Relaxed crystal structures

Sm3SiS6Cl (P21), relaxed in r2SCAN:
{"group": "P2_1", "cell": {"a": 9.887, "b": 5.711, "c": 9.972, "beta": 118.36}, "sites": [["Sm", "2a", 0.1369, -0.0019, 0.3628], ["Sm", "2a", 0.2252, 0.9972, 0.8756], ["Sm", "2a", 0.3535, 0.5, 0.2347], ["Si", "2a", 0.338, 0.5837, 0.671], ["S", "2a", 0.0916, 0.4756, 0.2614], ["S", "2a", 0.115, 0.7268, 0.5963], ["S", "2a", 0.2562, 0.9725, 0.1639], ["S", "2a", 0.3335, 0.2169, 0.6698], ["S", "2a", 0.4187, 0.7319, 0.5254], ["S", "2a", 0.4746, 0.7298, 0.8929], ["Cl", "2a", 0.1564, 0.4714, 0.9129]]}

Pr3Si2S8Br (C2/c), relaxed in r2SCAN:
{"group": "C2/c", "cell": {"a": 15.809, "b": 7.781, "c": 11, "beta": 97.04}, "sites": [["Pr", "4e", 0, 0.1067, 0.25], ["Pr", "8f", 0.195, 0.379, 0.6847], ["Si", "8f", 0.1604, 0.0342, 0.0308], ["S", "8f", 0.0669, 0.154, 0.5504], ["S", "8f", 0.1461, 0.2468, 0.1449], ["S", "8f", 0.1489, 0.0941, 0.8423], ["S", "8f", 0.2169, 0.4285, 0.4156], ["Br", "4e", 0, 0.5049, 0.25]]}

Sr2SiS4 (P21), relaxed in r2SCAN:
{"group": "P2_1", "cell": {"a": 6.59, "b": 6.724, "c": 8.24, "beta": 108.25}, "sites": [["Sr", "2a", 0.2135, 0.268, 0.0472], ["Sr", "2a", 0.2736, 0.2714, 0.5702], ["Si", "2a", 0.7771, 0.2452, 0.2027], ["S", "2a", 0.5805, 0.2297, 0.3634], ["S", "2a", 0.6113, 0.2239, 0.938], ["S", "2a", -0.003, 0.5099, 0.7328], ["S", "2a", 0.0268, 1.0021, 0.7422]]}

CsTmSiS4 (P212121), relaxed in r2SCAN:
{"group": "P2_12_12_1", "cell": {"a": 6.312, "b": 6.674, "c": 17.74}, "sites": [["Cs", "4a", -0.0088, 0.0075, 0.0311], ["Tm", "4a", 0.2092, 0.5216, 0.7284], ["Si", "4a", 0.2098, 0.0183, 0.3304], ["S", "4a", 0.0556, 0.5127, 0.0984], ["S", "4a", 0.0655, 0.7509, 0.8508], ["S", "4a", 0.1022, 0.2457, 0.8409], ["S", "4a", 0.1022, 0.0773, 0.2198]]}

Mg2SiS4 (Pnma), relaxed in r2SCAN:
{"group": "Pnma", "cell": {"a": 12.7, "b": 7.421, "c": 5.921}, "sites": [["Mg", "4a", 0, 0, 0], ["Mg", "4c", 0.2312, 0.25, 0.4927], ["Si", "4c", 0.4105, 0.25, 0.9061], ["S", "4c", 0.0651, 0.25, 0.739], ["S", "4c", 0.4077, 0.25, 0.2612], ["S", "8d", 0.1662, 0.5242, 0.2532]]}

Sr2SiS4 (Pnma), relaxed in r2SCAN:
{"group": "Pnma", "cell": {"a": 14.124, "b": 8.723, "c": 6.385}, "sites": [["Sr", "4a", 0, 0, 0], ["Sr", "4c", 0.2234, 0.25, 0.4766], ["Si", "4c", 0.4041, 0.25, 0.9076], ["S", "4c", 0.0455, 0.25, 0.7135], ["S", "4c", 0.4078, 0.25, 0.2392], ["S", "8d", 0.1679, 0.5554, 0.2807]]}

Tb3Si2S8I (C2/c), relaxed in r2SCAN:
{"group": "C2/c", "cell": {"a": 15.733, "b": 7.648, "c": 10.665, "beta": 99.49}, "sites": [["Tb", "4e", 0, 0.1152, 0.25], ["Tb", "8f", 0.2015, 0.3741, 0.6802], ["Si", "8f", 0.1577, 0.0382, 0.024], ["S", "8f", 0.0682, 0.1645, 0.5315], ["S", "8f", 0.1431, 0.2513, 0.1439], ["S", "8f", 0.1468, 0.098, 0.829], ["S", "8f", 0.2181, 0.4335, 0.4129], ["I", "4e", 0, 0.5204, 0.25]]}

Pr3Si2S8Cl (C2/c), relaxed in r2SCAN:
{"group": "C2/c", "cell": {"a": 15.686, "b": 7.711, "c": 11.066, "beta": 96.55}, "sites": [["Pr", "4e", 0, 0.1153, 0.25], ["Pr", "8f", 0.1935, 0.3788, 0.6871], ["Si", "8f", 0.1607, 0.0319, 0.0314], ["S", "8f", 0.0657, 0.1547, 0.5552], ["S", "8f", 0.1467, 0.249, 0.1428], ["S", "8f", 0.1484, 0.0891, 0.8436], ["S", "8f", 0.2156, 0.4265, 0.4157], ["Cl", "4e", 0, 0.4944, 0.25]]}

Na2In2SiS6 (Cc), relaxed in r2SCAN:
{"group": "Cc", "cell": {"a": 11.983, "b": 7.9, "c": 12.316, "beta": 108.23}, "sites": [["Na", "4a", 0, 0.0724, 0], ["Na", "4a", 0.2184, 0.2887, 0.6826], ["In", "4a", 0.044, 0.4108, 0.3178], ["In", "4a", 0.3609, 0.0513, 0.016], ["Si", "4a", 0.2986, 0.2183, 0.2592], ["S", "4a", 0.0238, 0.2788, 0.4903], ["S", "4a", 0.2236, 0.0088, 0.3192], ["S", "4a", 0.2246, 0.2352, 0.0793], ["S", "4a", 0.257, 0.444, 0.3356], ["S", "4a", 0.4206, 0.2053, 0.6339], ["S", "4a", 0.4853, 0.2177, 0.3085]]}

Li2In2SiS6 (Cc), relaxed in r2SCAN:
{"group": "Cc", "cell": {"a": 12.174, "b": 7.076, "c": 12.151, "beta": 110.07}, "sites": [["Li", "4a", 0, 0.1009, 0], ["Li", "4a", 0.2092, 0.2945, 0.6603], ["In", "4a", 0.0225, 0.4024, 0.3098], ["In", "4a", 0.3446, 0.0695, 0.005], ["Si", "4a", 0.2747, 0.2318, 0.2488], ["S", "4a", 0.0166, 0.2549, 0.4921], ["S", "4a", 0.2013, 0.2559, 0.0643], ["S", "4a", 0.2074, 0.0148, 0.8001], ["S", "4a", 0.2266, 0.476, 0.3231], ["S", "4a", 0.3961, 0.2292, 0.6193], ["S", "4a", 0.4591, 0.2428, 0.3048]]}
